Relaxed structures from a DFT study of interstitial H near the interface of SiO2 on the polar faces of 4H-SiC

They can include metastable forms and reference structures, such as a clean host or a free molecule. Learned potentials proposed many of the starting structures, and made any amorphous part.

A periodic cell (C91H9O63Si120, net moment 1 μB), relaxed in r2SCAN:
283
Lattice="11.0972 0 0 -0.4268 11.089 0 -0.8096 0.6209 25.9901" pbc="T T T"
C 4.078 4.633 0.378
Si 2.706 5.87 0.513
C 3.182 7.665 0.524
C 4.93 1.654 0.64
C 7.94 1.046 0.745
C 1.879 2.395 0.729
C 6.163 6.878 0.67
C 8.28 9.042 0.7
C 2.316 10.574 0.733
C 10.843 0.137 0.756
C 9.978 3.067 0.763
C 7.016 3.911 0.783
C 9.217 6.066 0.796
C 0.177 8.314 0.795
C 5.296 9.824 0.779
C 1.05 5.387 0.879
Si 3.605 2.913 1.204
Si 0.603 3.638 1.264
Si 5.726 5.16 1.275
Si 7.874 7.325 1.331
Si 4.881 8.085 1.314
Si 1.887 8.828 1.314
Si 7.028 10.331 1.272
Si 1.452 0.683 1.367
Si 6.588 2.192 1.358
Si 8.734 4.333 1.387
Si -0.201 6.612 1.439
Si 9.982 9.525 1.374
Si 4.028 11.058 1.353
Si 9.621 1.39 1.485
H 2.737 5.892 2.36
C 3.61 2.93 3.148
C 1.465 0.686 3.249
C 6.584 2.171 3.242
C 0.612 3.629 3.221
C 5.712 5.135 3.188
C 7.873 7.331 3.222
C 4.87 8.078 3.209
C 1.907 8.811 3.218
C 7.029 10.325 3.191
C 4.029 11.051 3.234
C 9.593 1.405 3.324
C 8.731 4.373 3.262
C -0.224 6.599 3.305
C 9.997 9.54 3.257
C 2.764 5.869 3.449
Si 3.18 1.197 3.846
Si 5.299 3.408 3.844
Si 7.437 5.607 3.85
Si 6.59 8.586 3.83
Si 6.166 0.445 3.861
Si 0.203 1.924 3.901
Si 8.294 2.651 3.89
Si 2.313 4.107 3.876
Si 10.448 4.857 3.885
Si 4.487 6.37 3.909
Si 1.465 7.116 3.931
Si 9.575 7.822 3.891
Si 3.603 9.32 3.863
Si 0.618 10.045 3.872
Si 8.723 10.77 3.896
C 7.439 5.609 5.747
C 6.587 8.58 5.736
C 6.166 0.431 5.755
C 3.183 1.188 5.756
C 0.196 1.913 5.787
C 8.293 2.646 5.772
C 5.306 3.399 5.75
C 2.333 4.122 5.776
C 10.443 4.864 5.774
C 4.473 6.364 5.788
C 1.478 7.103 5.804
C 9.577 7.823 5.777
C 3.604 9.314 5.765
C 0.621 10.045 5.772
C 8.721 10.77 5.779
Si 1.477 0.686 6.401
Si 9.577 1.41 6.388
Si 6.582 2.153 6.382
Si 3.61 2.901 6.406
Si 0.629 3.637 6.401
Si 8.727 4.374 6.377
Si 5.737 5.122 6.389
Si 2.759 5.857 6.407
Si -0.23 6.593 6.395
Si 7.859 7.341 6.37
Si 4.889 8.089 6.398
Si 1.903 8.823 6.415
Si 10.007 9.547 6.402
Si 7.014 10.293 6.398
Si 4.034 11.04 6.394
C 7.858 7.344 8.248
C 1.477 0.685 8.296
C 9.575 1.405 8.264
C 6.579 2.139 8.268
C 3.613 2.896 8.303
C 0.637 3.639 8.277
C 8.727 4.37 8.258
C 5.729 5.12 8.267
C 2.756 5.854 8.302
C -0.222 6.593 8.268
C 4.886 8.083 8.287
C 1.905 8.816 8.3
C 10.009 9.549 8.289
C 7.012 10.293 8.293
C 4.032 11.035 8.294
Si 9.156 6.125 8.845
Si 7.873 0.93 8.925
Si 1.906 2.413 8.938
Si 10.034 3.118 8.867
Si 6.993 3.867 8.856
Si 4.033 4.619 8.937
Si 1.047 5.358 8.929
Si 6.162 6.844 8.907
Si 3.186 7.581 8.935
Si 0.194 8.315 8.917
Si 8.294 9.059 8.913
Si 5.308 9.8 8.937
Si 2.329 10.54 8.93
Si -0.666 11.28 8.918
Si 4.883 1.663 8.953
C 10.046 3.104 10.728
C 6.984 3.856 10.707
C 9.156 6.128 10.694
C 7.877 0.932 10.838
C 1.905 2.419 10.845
C 4.036 4.619 10.842
C 1.048 5.353 10.838
C 6.163 6.84 10.803
C 3.19 7.579 10.839
C 0.19 8.306 10.807
C 8.293 9.055 10.81
C 5.308 9.796 10.841
C 2.324 10.537 10.818
C -0.67 11.285 10.812
C 4.88 1.66 10.882
Si 8.729 4.363 11.126
Si 1.469 0.686 11.427
Si 5.77 5.101 11.41
Si -0.262 6.571 11.417
Si 7.879 7.309 11.409
Si 1.893 8.811 11.436
Si 10.01 9.553 11.415
Si 9.584 1.434 11.471
Si 6.605 2.171 11.47
Si 3.599 2.909 11.515
Si 0.6 3.63 11.474
Si 2.762 5.854 11.473
Si 4.899 8.071 11.482
Si 7.019 10.288 11.457
Si 4.019 11.008 11.494
C 8.736 4.345 12.85
C 1.473 0.684 13.285
C 5.813 5.086 13.291
C -0.288 6.541 13.319
C 7.898 7.278 13.305
C 1.875 8.804 13.31
C 10.013 9.566 13.285
C 7.02 10.285 13.345
C 6.617 2.181 13.404
C 0.562 3.632 13.427
C 2.781 5.867 13.377
C 4.917 8.061 13.425
C 4.015 10.986 13.413
C 9.581 1.458 13.453
C 3.581 2.925 13.476
Si 7.634 5.445 13.824
Si 8.353 2.885 13.908
Si 10.193 4.8 13.876
Si 4.552 6.305 13.944
Si 1.418 7.08 13.916
Si 9.594 7.822 13.87
Si 0.615 10.052 13.905
Si 6.165 0.429 13.977
Si 3.161 1.153 13.98
Si 0.224 1.88 14.014
Si 5.345 3.417 13.983
Si 6.66 8.533 13.985
Si 3.554 9.222 14.048
Si 8.726 10.783 13.955
Si 2.246 4.199 14.053
C 8.717 4.415 15.175
H 1.257 7.155 15.362
O 9.539 7.952 15.501
O 6.042 0.412 15.59
O 2.958 1.032 15.614
O 5.502 3.624 15.616
O 4.788 6.166 15.575
O 6.987 8.566 15.619
O 0.669 10.216 15.552
O 8.73 10.522 15.589
O 0.431 1.665 15.677
O 1.996 4.477 15.667
O 3.324 8.945 15.666
Si 1.532 0.548 16.242
Si 8.484 9.01 16.156
H 8.697 4.455 16.261
Si 5.181 4.915 16.542
H 10.397 1.727 17.105
Si 2.393 5.129 17.104
O 2.429 6.745 17.105
Si 3.082 8.235 17.12
Si 6.223 0.714 17.151
O 7.441 1.762 17.303
O 3.874 4.574 17.43
O 6.273 5.274 17.672
O 8.754 8.942 17.724
O 4.887 1.404 17.767
O 4.551 8.147 17.778
O 1.222 11.496 17.842
O 6.103 10.371 17.858
O 10.002 1.485 17.954
O 2.103 9.098 18.079
O 1.48 4.558 18.309
Si 8.594 2.116 18.38
O 8.713 3.737 18.513
Si 5.585 9.037 18.628
O 8.944 6.444 18.688
Si 8.393 7.951 18.946
Si 1.474 10.311 18.949
O 6.78 8.039 19.061
Si 4.556 2.185 19.152
O 2.992 2.573 19.247
Si 5.885 5.013 19.267
O 5.492 3.454 19.407
Si 8.702 5.04 19.478
Si 1.873 3.665 19.618
O 0.056 9.989 19.643
O 8.134 1.403 19.762
H 4.836 5.902 19.754
O 4.835 9.539 19.951
O 0.522 2.939 20.141
O 7.234 5.197 20.144
O 2.49 10.65 20.187
O 4.948 1.148 20.321
O 9.066 8.525 20.284
O 9.811 4.822 20.626
Si 4.049 10.737 20.669
O 2.427 4.619 20.835
Si 10.095 9.649 20.817
Si 8.655 1.117 21.26
Si -0.511 3.538 21.251
O 9.231 10.93 21.299
O 9.526 2.418 21.692
O 1.031 6.64 21.761
Si 1.644 5.187 22.144
O -0.204 8.999 22.07
O 7.341 0.892 22.201
O 4.532 10.598 22.21
O 0.431 4.13 22.443
Si 0.174 7.592 22.753
Si 5.62 11.467 23.055
O 9.92 6.808 23.19
O 2.584 5.433 23.445
O 5.185 1.477 23.828
O 8.555 4.456 24.046
O 1.188 7.888 24.017
O 4.278 3.682 24.175
O 5.114 6.037 24.233
O 3.98 8.254 24.217
O 2.353 10.187 24.236
O 9.689 2.063 24.305
O 6.737 8.234 24.283
O 8.726 10.395 24.333
O 6.169 10.618 24.302
O -0.013 11.327 24.312
O 2.616 1.657 24.371
Si 9.547 5.761 24.388
Si 3.773 5.142 24.502
Si 4.104 2.205 24.743
Si 2.474 8.646 24.665
Si 5.347 7.545 24.785
Si 7.348 9.672 24.837
Si 1.486 11.382 24.877
Si 9.614 11.676 24.88
Si 8.704 3.151 25.018
O -0.201 5.133 24.977
O 7.375 2.144 25.335
O 8.649 6.748 25.357
H 1 3.013 25.624
H 6.25 4.51 25.679
H -0.673 8.874 25.691
H 4.467 10.46 25.676

A periodic cell (C91H9O63Si120, charge -1), relaxed in r2SCAN:
283
Lattice="11.0972 0 0 -0.4268 11.089 0 -0.8096 0.6209 25.9901" pbc="T T T"
Si 0.585 3.731 0.306
C 4.061 4.669 0.521
C 4.923 1.65 0.645
C 1.898 2.408 0.551
C 9.941 3.071 0.624
C 10.831 0.152 0.738
C 6.146 6.882 0.711
C 3.151 7.644 0.659
C 8.264 9.053 0.707
C 2.293 10.594 0.742
C 7.921 1.044 0.779
C 7.022 3.911 0.806
C 9.206 6.062 0.778
C 0.171 8.315 0.809
C 5.285 9.833 0.787
C 1.042 5.329 1.049
Si 3.596 2.935 1.214
Si 1.433 0.738 1.34
Si 5.734 5.151 1.319
Si 2.774 5.885 1.259
Si 7.865 7.329 1.329
Si 4.864 8.105 1.346
Si 7.014 10.337 1.296
Si 6.575 2.198 1.382
Si 8.752 4.331 1.379
Si -0.215 6.6 1.447
Si 1.878 8.852 1.356
Si 9.977 9.536 1.374
Si 4.014 11.065 1.359
Si 9.638 1.429 1.459
H 0.975 4.839 2.041
C 1.461 0.718 3.232
C 3.607 2.928 3.151
C 5.732 5.141 3.217
C 2.798 5.884 3.201
C 7.884 7.34 3.224
C 4.883 8.101 3.231
C 1.901 8.84 3.242
C 7.03 10.336 3.205
C 4.026 11.062 3.241
C 9.602 1.436 3.305
C 6.583 2.181 3.26
C 8.747 4.379 3.258
C -0.235 6.617 3.313
C 9.996 9.561 3.256
C 0.628 3.652 3.412
Si 3.172 1.214 3.845
Si 5.296 3.415 3.847
Si 6.598 8.594 3.837
Si 6.163 0.456 3.866
Si 0.218 1.977 3.904
Si 8.304 2.665 3.888
Si 2.315 4.143 3.852
Si 10.469 4.852 3.909
Si 7.453 5.612 3.852
Si 4.464 6.373 3.866
Si 1.497 7.099 3.867
Si 9.586 7.837 3.894
Si 3.605 9.335 3.87
Si 0.617 10.075 3.867
Si 8.73 10.8 3.886
C 6.596 8.591 5.743
C 6.168 0.443 5.762
C 3.182 1.202 5.761
C 0.196 1.903 5.809
C 8.303 2.66 5.777
C 5.314 3.408 5.755
C 2.371 4.157 5.777
C 10.429 4.894 5.804
C 7.447 5.622 5.753
C 4.471 6.377 5.764
C 1.496 7.1 5.768
C 9.583 7.845 5.782
C 3.61 9.33 5.769
C 0.625 10.059 5.772
C 8.724 10.789 5.776
Si 1.476 0.698 6.406
Si 9.588 1.423 6.391
Si 6.591 2.166 6.379
Si 3.617 2.921 6.402
Si 0.641 3.653 6.357
Si 8.733 4.391 6.385
Si 5.738 5.137 6.372
Si 2.773 5.87 6.399
Si -0.22 6.608 6.383
Si 7.87 7.354 6.369
Si 4.892 8.097 6.383
Si 1.907 8.825 6.392
Si 10.012 9.566 6.396
Si 7.02 10.306 6.393
Si 4.034 11.056 6.392
C 1.486 0.695 8.305
C 9.579 1.417 8.272
C 6.587 2.151 8.271
C 3.622 2.906 8.306
C 0.648 3.652 8.264
C 8.732 4.38 8.27
C 5.734 5.134 8.262
C 2.766 5.871 8.302
C -0.208 6.612 8.267
C 7.867 7.356 8.251
C 4.893 8.092 8.283
C 1.912 8.826 8.291
C 10.017 9.565 8.29
C 7.021 10.305 8.294
C 4.039 11.046 8.297
Si 9.168 6.137 8.839
Si 7.88 0.943 8.923
Si 4.889 1.675 8.949
Si 1.913 2.427 8.93
Si 10.047 3.132 8.858
Si 6.998 3.88 8.853
Si 4.039 4.632 8.929
Si 1.057 5.369 8.916
Si 6.17 6.855 8.899
Si 3.193 7.593 8.927
Si 0.203 8.328 8.911
Si 8.303 9.071 8.909
Si 5.315 9.811 8.929
Si 2.336 10.55 8.925
Si -0.658 11.294 8.916
C 10.058 3.115 10.727
C 6.991 3.867 10.708
C 9.167 6.139 10.693
C 7.885 0.943 10.841
C 1.914 2.43 10.846
C 4.045 4.63 10.842
C 1.058 5.364 10.835
C 6.172 6.85 10.802
C 3.199 7.592 10.838
C 0.2 8.319 10.807
C 8.303 9.066 10.81
C 5.317 9.806 10.839
C 2.333 10.546 10.819
C -0.661 11.296 10.815
C 4.889 1.67 10.883
Si 8.739 4.373 11.119
Si 1.479 0.696 11.424
Si 5.778 5.112 11.405
Si -0.25 6.582 11.409
Si 7.889 7.319 11.401
Si 1.903 8.821 11.433
Si 10.02 9.565 11.411
Si 9.594 1.446 11.466
Si 6.613 2.182 11.466
Si 3.608 2.919 11.51
Si 0.61 3.642 11.469
Si 2.771 5.865 11.466
Si 4.909 8.082 11.475
Si 7.029 10.299 11.452
Si 4.028 11.018 11.489
C 8.747 4.354 12.846
C 1.484 0.693 13.287
C 5.824 5.096 13.29
C -0.277 6.55 13.315
C 7.909 7.287 13.302
C 1.886 8.813 13.312
C 10.023 9.575 13.285
C 7.031 10.293 13.344
C 6.628 2.19 13.406
C 0.573 3.642 13.43
C 2.792 5.877 13.377
C 4.928 8.072 13.423
C 4.025 10.996 13.413
C 9.592 1.468 13.456
C 3.592 2.934 13.479
Si 7.645 5.455 13.818
Si 8.364 2.895 13.904
Si 10.204 4.81 13.871
Si 4.564 6.315 13.939
Si 1.428 7.089 13.913
Si 9.605 7.83 13.863
Si 0.625 10.06 13.904
Si 6.176 0.436 13.971
Si 3.171 1.161 13.982
Si 0.235 1.89 14.015
Si 5.356 3.426 13.98
Si 2.259 4.209 14.05
Si 6.671 8.541 13.98
Si 3.566 9.233 14.046
Si 8.737 10.792 13.953
C 8.727 4.426 15.171
H 1.264 7.162 15.36
O 9.55 7.957 15.497
O 6.055 0.403 15.587
O 2.967 1.034 15.619
O 5.519 3.635 15.616
O 4.808 6.181 15.572
O 6.998 8.57 15.617
O 0.678 10.22 15.554
O 8.74 10.527 15.589
O 0.443 1.671 15.681
O 2.021 4.484 15.67
O 3.344 8.961 15.669
Si 1.541 0.549 16.246
Si 8.496 9.013 16.151
H 8.707 4.467 16.257
Si 5.207 4.931 16.536
Si 6.242 0.707 17.143
H 10.417 1.724 17.097
Si 2.422 5.144 17.099
O 2.453 6.759 17.098
Si 3.099 8.249 17.119
O 7.459 1.754 17.292
O 3.904 4.594 17.432
O 6.302 5.29 17.665
O 8.769 8.939 17.72
O 4.907 1.397 17.76
O 4.563 8.159 17.79
O 1.219 11.489 17.849
O 10.019 1.474 17.944
O 6.124 10.368 17.86
O 2.115 9.101 18.082
O 1.517 4.582 18.312
Si 8.611 2.101 18.372
O 8.727 3.722 18.504
Si 5.606 9.041 18.639
O 8.965 6.433 18.668
Si 8.413 7.939 18.936
Si 1.487 10.31 18.96
Si 4.594 2.187 19.143
O 6.8 8.034 19.06
O 3.038 2.595 19.237
Si 5.92 5.013 19.258
O 5.545 3.448 19.381
Si 8.732 5.029 19.464
Si 1.921 3.685 19.615
O 8.154 1.376 19.748
O 0.092 9.965 19.691
H 4.866 5.89 19.757
O 4.869 9.548 19.969
O 0.571 2.929 20.094
O 7.268 5.197 20.138
O 2.52 10.664 20.177
O 4.983 1.152 20.313
O 9.092 8.496 20.277
O 9.85 4.8 20.6
Si 4.072 10.748 20.677
O 2.467 4.637 20.838
Si -0.988 9.612 20.847
Si 8.676 1.096 21.25
Si -0.464 3.511 21.209
O 9.236 10.897 21.301
O 9.573 2.391 21.645
O 1.015 6.62 21.772
O -0.242 8.943 22.122
O 7.357 0.893 22.184
Si 1.668 5.181 22.156
O 4.528 10.625 22.224
O 0.485 4.08 22.394
Si 0.129 7.52 22.792
O 9.855 6.688 23.114
Si 5.624 11.511 23.052
O 2.531 5.454 23.495
O 5.218 1.592 23.746
O 8.31 4.402 23.958
O 1.058 7.744 24.119
O 2.696 1.502 24.323
O 9.509 2.01 24.252
O 4.116 3.7 24.255
Si 9.372 5.65 24.265
O 5.059 6.008 24.309
O 3.872 8.178 24.296
O 6.66 8.242 24.311
O 2.188 10.018 24.289
O 8.706 10.361 24.336
O 6.15 10.653 24.3
O -0.043 11.407 24.3
Si 3.673 5.177 24.626
Si 4.108 2.19 24.745
O -0.395 4.832 24.718
Si 5.279 7.527 24.841
Si 2.351 8.494 24.794
Si 7.305 9.677 24.851
Si 1.458 11.313 24.885
Si 9.567 11.674 24.868
Si 8.506 3.098 24.951
O 7.219 2.112 25.343
O 8.671 6.678 25.328
H 1.312 2.766 25.495
H 6.225 4.522 25.702
H -0.656 8.879 25.704
H 4.449 10.453 25.683

A periodic cell (C91H9O63Si120, net moment 1 μB), relaxed in r2SCAN:
283
Lattice="11.0972 0 0 -0.4268 11.089 0 -0.8096 0.6209 25.9901" pbc="T T T"
Si 0.587 3.716 0.279
C 4.059 4.662 0.518
C 4.922 1.643 0.642
C 1.896 2.397 0.554
C 9.951 3.062 0.632
C 10.831 0.137 0.731
C 6.144 6.876 0.707
C 3.143 7.626 0.657
C 8.262 9.045 0.7
C 2.294 10.581 0.737
C 7.92 1.037 0.772
C 7.02 3.904 0.8
C 9.205 6.057 0.774
C 0.173 8.295 0.808
C 5.282 9.824 0.78
C 1.032 5.275 1.112
Si 3.603 2.928 1.203
Si 1.434 0.718 1.327
Si 5.734 5.147 1.312
Si 2.781 5.871 1.266
Si 7.86 7.326 1.324
Si 4.862 8.097 1.34
Si 7.011 10.329 1.287
Si 9.636 1.41 1.447
Si 6.574 2.191 1.375
Si 8.747 4.327 1.365
Si 1.878 8.841 1.352
Si 9.974 9.523 1.366
Si 4.013 11.058 1.353
Si -0.225 6.59 1.455
H 0.975 4.806 2.113
C 3.61 2.928 3.147
C 1.463 0.716 3.223
C 8.745 4.38 3.249
C 5.733 5.141 3.212
C 2.805 5.891 3.208
C 7.883 7.341 3.22
C 4.883 8.104 3.227
C 1.902 8.839 3.239
C 7.028 10.336 3.198
C 4.026 11.063 3.237
C 9.601 1.433 3.296
C 6.586 2.179 3.253
C -0.237 6.627 3.319
C 9.996 9.562 3.251
C 0.636 3.669 3.519
Si 3.177 1.211 3.847
Si 5.306 3.416 3.848
Si 6.598 8.596 3.837
Si 6.163 0.454 3.865
Si 0.204 1.918 3.913
Si 8.3 2.664 3.887
Si 2.386 4.17 3.873
Si 10.421 4.906 3.929
Si 7.446 5.619 3.852
Si 4.477 6.383 3.87
Si 1.5 7.107 3.877
Si 9.578 7.848 3.899
Si 3.607 9.336 3.871
Si 0.616 10.067 3.867
Si 8.725 10.793 3.884
C 7.449 5.623 5.75
C 6.597 8.593 5.74
C 6.169 0.444 5.759
C 3.184 1.203 5.758
C 0.2 1.92 5.803
C 8.301 2.662 5.772
C 5.313 3.409 5.752
C 2.364 4.157 5.779
C 10.435 4.891 5.808
C 4.473 6.379 5.764
C 1.496 7.104 5.77
C 9.583 7.848 5.782
C 3.611 9.331 5.768
C 0.625 10.064 5.769
C 8.726 10.792 5.771
Si 1.484 0.697 6.409
Si 9.58 1.425 6.394
Si 6.589 2.165 6.383
Si 3.622 2.916 6.408
Si 0.643 3.658 6.39
Si 8.725 4.389 6.392
Si 5.739 5.138 6.378
Si 2.775 5.881 6.408
Si -0.217 6.619 6.392
Si 7.869 7.356 6.374
Si 4.894 8.101 6.389
Si 1.91 8.832 6.398
Si 10.012 9.57 6.402
Si 7.02 10.307 6.397
Si 4.037 11.055 6.396
C 1.485 0.699 8.301
C 9.582 1.42 8.268
C 6.588 2.153 8.269
C 3.622 2.909 8.304
C 0.649 3.655 8.272
C 8.733 4.383 8.267
C 5.735 5.136 8.261
C 2.767 5.872 8.302
C -0.209 6.613 8.266
C 7.867 7.358 8.25
C 4.894 8.095 8.282
C 1.912 8.828 8.29
C 10.017 9.567 8.289
C 7.021 10.307 8.292
C 4.04 11.049 8.295
Si 9.167 6.14 8.845
Si 7.881 0.944 8.927
Si 1.915 2.428 8.939
Si 10.045 3.133 8.866
Si 6.998 3.882 8.857
Si 4.041 4.635 8.935
Si 1.058 5.374 8.927
Si 6.17 6.858 8.905
Si 3.195 7.597 8.933
Si 0.203 8.332 8.916
Si 8.303 9.073 8.913
Si 5.316 9.813 8.934
Si 2.337 10.552 8.928
Si -0.658 11.295 8.921
Si 4.891 1.677 8.954
C 10.058 3.118 10.728
C 6.991 3.869 10.708
C 9.168 6.141 10.693
C 7.886 0.945 10.84
C 1.914 2.432 10.846
C 4.045 4.632 10.842
C 1.058 5.366 10.836
C 6.173 6.852 10.802
C 3.2 7.594 10.838
C 0.2 8.321 10.807
C 8.304 9.068 10.809
C 5.318 9.809 10.839
C 2.333 10.549 10.817
C -0.661 11.299 10.814
C 4.889 1.672 10.882
Si 8.739 4.376 11.124
Si 1.479 0.698 11.428
Si 5.779 5.114 11.41
Si -0.251 6.584 11.415
Si 7.889 7.322 11.407
Si 1.903 8.823 11.437
Si 10.02 9.567 11.415
Si 9.594 1.448 11.472
Si 6.614 2.184 11.471
Si 3.609 2.922 11.516
Si 0.61 3.644 11.475
Si 2.772 5.868 11.472
Si 4.909 8.084 11.48
Si 7.029 10.301 11.456
Si 4.028 11.02 11.493
C 8.747 4.356 12.849
C 1.484 0.696 13.287
C 5.824 5.098 13.29
C -0.277 6.553 13.317
C 7.909 7.29 13.303
C 1.886 8.816 13.312
C 10.023 9.578 13.285
C 7.031 10.295 13.344
C 6.628 2.192 13.406
C 0.573 3.644 13.429
C 2.792 5.879 13.378
C 4.928 8.074 13.423
C 4.025 10.998 13.412
C 9.592 1.47 13.456
C 3.592 2.936 13.479
Si 7.645 5.457 13.822
Si 8.364 2.897 13.908
Si 10.204 4.812 13.875
Si 4.564 6.317 13.943
Si 1.428 7.092 13.916
Si 9.605 7.833 13.867
Si 0.625 10.062 13.906
Si 6.176 0.438 13.974
Si 3.171 1.163 13.985
Si 0.235 1.892 14.017
Si 5.356 3.429 13.983
Si 6.671 8.544 13.984
Si 3.566 9.235 14.049
Si 8.737 10.794 13.956
Si 2.259 4.211 14.053
C 8.727 4.428 15.174
H 1.264 7.166 15.362
O 9.55 7.96 15.499
O 6.054 0.404 15.588
O 2.966 1.036 15.619
O 5.52 3.637 15.616
O 4.809 6.182 15.573
O 6.999 8.574 15.618
O 0.677 10.224 15.554
O 8.74 10.53 15.59
O 0.443 1.674 15.68
O 2.018 4.486 15.67
O 3.342 8.96 15.668
Si 1.54 0.553 16.248
Si 8.497 9.017 16.155
H 8.707 4.468 16.259
Si 5.205 4.931 16.54
Si 6.243 0.708 17.145
H 10.421 1.734 17.103
Si 2.419 5.144 17.102
O 2.45 6.759 17.096
Si 3.098 8.249 17.121
O 7.462 1.755 17.288
O 3.901 4.593 17.431
O 6.301 5.29 17.668
O 8.77 8.944 17.723
O 4.91 1.401 17.762
O 4.562 8.16 17.79
O 10.021 1.478 17.947
O 6.124 10.369 17.861
O 1.219 11.493 17.85
O 2.112 9.104 18.08
O 1.514 4.579 18.314
Si 8.612 2.104 18.369
O 8.728 3.726 18.502
Si 5.605 9.04 18.638
O 8.966 6.437 18.669
Si 8.412 7.942 18.938
Si 1.486 10.312 18.958
Si 4.595 2.188 19.146
O 6.799 8.034 19.059
O 3.038 2.591 19.241
Si 5.919 5.015 19.262
O 5.542 3.451 19.389
Si 8.731 5.033 19.462
Si 1.919 3.681 19.614
O 8.153 1.38 19.746
O 0.089 9.97 19.688
H 4.866 5.894 19.76
O 4.869 9.546 19.971
O 0.57 2.927 20.1
O 7.269 5.2 20.14
O 2.517 10.663 20.178
O 4.984 1.151 20.316
O 9.088 8.501 20.281
O 9.848 4.803 20.599
Si 4.069 10.747 20.672
O 2.464 4.635 20.839
Si -0.99 9.62 20.841
Si 8.676 1.1 21.245
Si -0.468 3.513 21.207
O 9.238 10.904 21.306
O 9.567 2.397 21.653
O 1.016 6.626 21.77
Si 1.662 5.183 22.149
O -0.241 8.953 22.121
O 7.36 0.894 22.189
O 4.522 10.624 22.224
O 0.475 4.087 22.399
Si 0.125 7.528 22.778
Si 5.623 11.506 23.043
O 9.847 6.698 23.103
O 2.525 5.458 23.495
O 5.223 1.586 23.755
O 8.324 4.406 23.974
O 1.043 7.742 24.122
O 2.69 1.498 24.325
O 9.527 2.013 24.258
O 4.106 3.693 24.254
Si 9.374 5.667 24.254
O 5.064 5.995 24.311
O 3.866 8.159 24.296
O 6.66 8.232 24.309
O 2.198 10.008 24.291
O 8.704 10.354 24.332
O 6.147 10.647 24.298
O -0.041 11.39 24.297
Si 3.67 5.174 24.612
Si 4.106 2.183 24.737
O -0.379 4.874 24.724
Si 5.279 7.518 24.832
Si 2.345 8.479 24.785
Si 7.301 9.671 24.84
Si 8.513 3.092 24.948
Si 1.46 11.3 24.876
Si 9.569 11.663 24.856
O 7.227 2.109 25.341
O 8.686 6.692 25.33
H 1.31 2.749 25.499
H 6.222 4.517 25.695
H -0.656 8.859 25.703
H 4.446 10.447 25.676
